Relaxed surfaces of TaN (P-6m2)

Miller indices refer to the conventional cell with roughly a = 2.9 Å, c = 2.9 Å. A slab's termination, or an adsorbate's site, needn't be the most stable one. Unless it was free, the lattice is the bulk crystal's, which may come from another functional.

A (10-10) slab (6 N and 6 Ta atoms), relaxed in r2SCAN with the first 4 atoms held:
12
Lattice="2.8846 0 0 0 2.9361 0 0 0 28.4614" pbc="T T F"
Ta 0 0 12.536
N 1.442 1.468 13.383
Ta 0 1.468 15.078
N 1.442 0 15.926
Ta 0 0 7.447
N 1.442 1.468 8.312
Ta 0 1.468 9.982
N 1.442 0 10.835
Ta 0 0 17.631
N 1.442 1.468 18.467
Ta 0 1.468 20.229
N 1.442 0 20.825

A (30-31) slab (15 N and 15 Ta atoms), relaxed in r2SCAN with the first 12 atoms held:
30
Lattice="2.9361 0 0 1.4681 9.0196 0 0 0 26.6915" pbc="T T F"
N 2.936 0.428 11.109
Ta 1.468 4.818 11.516
N 2.936 3.196 11.923
Ta 1.468 7.586 12.329
N 2.936 5.963 12.736
Ta 2.936 1.334 13.142
N 2.936 8.731 13.549
Ta 2.936 4.101 13.956
N 1.468 2.479 14.362
Ta 2.936 6.869 14.769
N 1.468 5.246 15.175
Ta 1.468 0.617 15.582
Ta 1.468 8.874 7.587
N 2.936 7.472 7.945
Ta 2.936 2.736 8.268
N 1.468 1.123 8.672
Ta 2.936 5.559 9.01
N 1.468 3.926 9.476
Ta 2.936 8.307 9.928
N 1.468 6.661 10.293
Ta 1.468 2.06 10.694
N 1.468 8.004 15.986
Ta 1.468 3.395 16.369
N 2.936 1.769 16.775
Ta 1.468 6.146 17.273
N 2.936 4.473 17.599
Ta 1.468 8.898 18.058
N 2.936 7.338 18.246
Ta 2.936 2.648 18.735
N 1.468 1.137 19.005

A (20-21) slab (13 N and 13 Ta atoms), relaxed in r2SCAN with the first 10 atoms held:
26
Lattice="2.9361 0 0 1.4681 6.3047 0 0 0 29.0546" pbc="T T F"
Ta 1.468 4.254 12.104
N 2.936 2.592 12.297
Ta 2.936 0.589 13.267
N 2.936 5.232 13.461
Ta 2.936 3.228 14.43
N 1.468 1.566 14.624
Ta 2.936 5.868 15.594
N 1.468 4.206 15.788
Ta 1.468 2.203 16.757
N 2.936 0.541 16.951
Ta 1.468 6.161 7.551
N 2.936 4.703 7.744
Ta 2.936 2.671 8.551
N 1.468 1 8.779
Ta 2.936 5.294 9.806
N 1.468 3.606 9.96
Ta 1.468 1.629 10.919
N 1.468 6.277 11.145
Ta 1.468 4.834 17.936
N 2.936 3.184 18.139
Ta 2.936 1.182 19.063
N 2.936 5.815 19.266
Ta 2.936 3.786 20.326
N 1.468 2.095 20.421
Ta 1.468 0.144 21.327
N 1.468 4.894 21.397

A (11-20) slab (22 N and 22 Ta atoms), relaxed in r2SCAN with the first 24 atoms held:
44
Lattice="2.8846 0 0 0 10.171 0 0 0 31.0487" pbc="T T F"
N 1.442 0.848 11.854
Ta 0 2.543 11.854
N 1.442 5.933 11.854
Ta 0 7.628 11.854
Ta 0 0 13.322
N 1.442 3.39 13.322
Ta 0 5.086 13.322
N 1.442 8.476 13.322
N 1.442 0.848 14.79
Ta 0 2.543 14.79
N 1.442 5.933 14.79
Ta 0 7.628 14.79
Ta 0 0 16.258
N 1.442 3.39 16.258
Ta 0 5.086 16.258
N 1.442 8.476 16.258
N 1.442 0.848 17.726
Ta 0 2.543 17.726
N 1.442 5.933 17.726
Ta 0 7.628 17.726
Ta 0 0 19.194
N 1.442 3.39 19.194
Ta 0 5.086 19.194
N 1.442 8.476 19.194
N 1.442 8.635 7.618
Ta 0 10.112 7.61
Ta 0 2.473 8.912
Ta 0 7.603 8.9
N 1.442 0.832 8.997
N 1.442 6.051 9.056
N 1.442 3.394 10.344
Ta 0 5.127 10.322
N 1.442 8.471 10.406
Ta 0 10.162 10.424
N 1.442 0.843 20.643
Ta 0 2.534 20.624
N 1.442 5.937 20.705
Ta 0 7.67 20.727
N 1.442 8.594 21.993
N 1.442 3.375 22.051
Ta 0 5.015 22.137
Ta 0 10.145 22.148
N 1.442 1.007 23.43
Ta 0 2.483 23.439
